Relaxed surfaces of SiSNd2 (I41/amd)

Miller indices refer to the conventional cell with roughly a = 5.8 Å, c = 11.7 Å. A slab's termination, or an adsorbate's site, needn't be the most stable one. Unless it was free, the lattice is the bulk crystal's, which may come from another functional.

A (001) slab (12 Nd, 6 S and 6 Si atoms), relaxed in r2SCAN+rVV10:
24
Lattice="5.8882 0 0 0 5.8882 0 0 0 30.3644" pbc="T T F"
Si 0 0 7.755
Nd 0 2.944 7.841
S 2.944 2.944 7.761
Nd 2.944 0 7.897
S 2.944 0 10.717
Si 0 2.944 10.747
Nd 2.944 2.944 10.734
Nd 0 0 10.759
S 0 0 13.698
Nd 2.944 0 13.696
Nd 0 2.944 13.718
Si 2.944 2.944 13.693
Nd 0 0 16.647
Si 2.944 0 16.672
S 0 2.944 16.666
Nd 2.944 2.944 16.668
Si 0 0 19.617
Nd 2.944 0 19.631
Nd 0 2.944 19.605
S 2.944 2.944 19.648
Nd 0 0 22.524
Nd 2.944 2.944 22.468
S 2.944 0 22.604
Si 0 2.944 22.61

A (100) slab (16 Nd, 8 S and 8 Si atoms), relaxed in r2SCAN+rVV10:
32
Lattice="5.8882 0 0 0 11.8457 0 0 0 24.3523" pbc="T T F"
Si 2.944 2.964 7.706
S 0 5.951 7.735
S 2.944 8.856 7.735
Si 0 11.843 7.706
Nd 0 3.01 7.85
Nd 2.944 5.936 7.876
Nd 0 8.871 7.876
Nd 2.944 11.798 7.85
Nd 0 0.006 10.679
S 2.944 0.002 10.699
S 0 2.96 10.699
Nd 2.944 2.956 10.679
Nd 0 5.913 10.717
Si 2.944 5.924 10.724
Si 0 8.883 10.724
Nd 2.944 8.894 10.717
Si 0 0.001 13.629
Nd 0 2.971 13.635
Si 2.944 2.96 13.629
Nd 2.944 11.836 13.635
S 0 5.925 13.653
Nd 2.944 5.929 13.674
Nd 0 8.878 13.674
S 2.944 8.883 13.653
Nd 0 0.013 16.477
Nd 2.944 2.948 16.477
Nd 0 5.875 16.502
Nd 2.944 8.932 16.502
S 2.944 0.028 16.617
S 0 2.934 16.617
Si 2.944 5.92 16.646
Si 0 8.887 16.646

A (105) slab (20 Nd, 10 S and 10 Si atoms), relaxed in r2SCAN+rVV10:
40
Lattice="5.8882 0 0 -2.9441 15.8673 0 0 0 25.9946" pbc="T T F"
S 2.944 3.179 7.802
Nd 0 3.182 7.877
Si 0 9.776 8.312
Nd 2.944 9.69 8.391
Si 0 0.574 8.866
Nd 2.944 0.61 9.024
S 2.944 7.164 9.476
Nd 0 7.238 9.606
S 0 13.799 10.008
Nd 2.944 13.774 10.05
Si 0 4.442 10.447
Nd 2.944 4.442 10.43
Nd 0 11.041 11.003
Si 2.944 10.998 10.985
Nd 0 1.691 11.649
S 2.944 1.689 11.635
S 0 8.29 12.208
Nd 2.944 8.281 12.219
Nd 0 14.814 12.735
Si 2.944 14.838 12.76
Si 2.944 5.515 13.234
Nd 0 5.54 13.259
S 0 12.063 13.786
Nd 2.944 12.073 13.776
Nd 2.944 2.795 14.346
S 0 2.797 14.359
Nd 0 9.313 14.992
Si 2.944 9.356 15.01
Si 2.944 0.045 15.547
Nd 0 0.045 15.565
Nd 2.944 6.58 15.945
S 0 6.555 15.987
Nd 0 13.116 16.389
S 2.944 13.189 16.519
Nd 0 3.876 16.97
Si 2.944 3.913 17.128
Nd 2.944 10.663 17.603
Si 0 10.578 17.683
Nd 2.944 1.304 18.117
S 0 1.307 18.193

A (001) slab with C added as an adsorbate (1 C, 8 Nd, 4 S and 4 Si atoms), relaxed in RPBE with the first 8 atoms held:
17
Lattice="5.9546 0 0 0 5.9546 0 0 0 24.5333" pbc="T T F"
Si 2.977 0 6.498
S 0 2.977 6.494
Nd 0 0 6.607
Nd 2.977 2.977 6.66
Si 0 0 9.541
Nd 2.977 0 9.519
Nd 0 2.977 9.518
S 2.977 2.977 9.498
Nd 3.015 3.001 12.357
S 2.988 5.872 12.394
Nd 5.934 0.038 12.497
Si 5.941 2.998 12.946
Si 1.565 2.139 14.766
Nd 4.674 2.378 15.935
Nd 1.503 4.987 15.901
S 4.463 5.343 16.195
C 1.021 2.738 16.421

A (001) slab with C added as an adsorbate (1 C, 8 Nd, 4 S and 4 Si atoms), relaxed in RPBE with the first 8 atoms held:
17
Lattice="5.9546 0 0 0 5.9546 0 0 0 24.5333" pbc="T T F"
Si 2.977 0 6.498
S 0 2.977 6.494
Nd 0 0 6.607
Nd 2.977 2.977 6.66
Si 0 0 9.541
Nd 2.977 0 9.519
Nd 0 2.977 9.518
S 2.977 2.977 9.498
Nd 3.003 2.977 12.388
Nd 5.913 0 12.532
S 2.939 0 12.554
Si 0.035 2.977 12.562
Si 2.984 2.977 15.208
Nd 2.693 0 15.482
S 5.745 0 15.572
Nd 5.91 2.977 15.609
C 2.082 2.977 16.717

A (001) slab with C added as an adsorbate (1 C, 8 Nd, 4 S and 4 Si atoms), relaxed in RPBE with the first 8 atoms held:
17
Lattice="5.9546 0 0 0 5.9546 0 0 0 24.5333" pbc="T T F"
Si 2.977 0 6.498
S 0 2.977 6.494
Nd 0 0 6.607
Nd 2.977 2.977 6.66
Si 0 0 9.541
Nd 2.977 0 9.519
Nd 0 2.977 9.518
S 2.977 2.977 9.498
Nd 2.977 2.977 12.352
Nd 0 0 12.561
S 2.977 0 12.557
Si 0 2.977 12.59
Si 2.977 2.977 15.112
S 0 0 15.63
Nd 2.977 0 15.565
Nd 0 2.977 15.608
C 2.977 2.977 16.871

A (001) slab (8 Nd, 4 S and 4 Si atoms), relaxed in RPBE with the first 8 atoms held:
16
Lattice="5.9546 0 0 0 5.9546 0 0 0 24.5333" pbc="T T F"
Si 2.977 0 6.498
S 0 2.977 6.494
Nd 0 0 6.607
Nd 2.977 2.977 6.66
Si 0 0 9.541
Nd 2.977 0 9.519
Nd 0 2.977 9.518
S 2.977 2.977 9.498
S 2.971 0.001 12.538
Nd 5.95 0.001 12.517
Nd 2.97 2.975 12.516
Si 5.946 2.978 12.494
Nd 2.967 0.001 15.375
Nd 5.953 2.977 15.425
S 0.001 0.001 15.536
Si 2.978 2.978 15.547
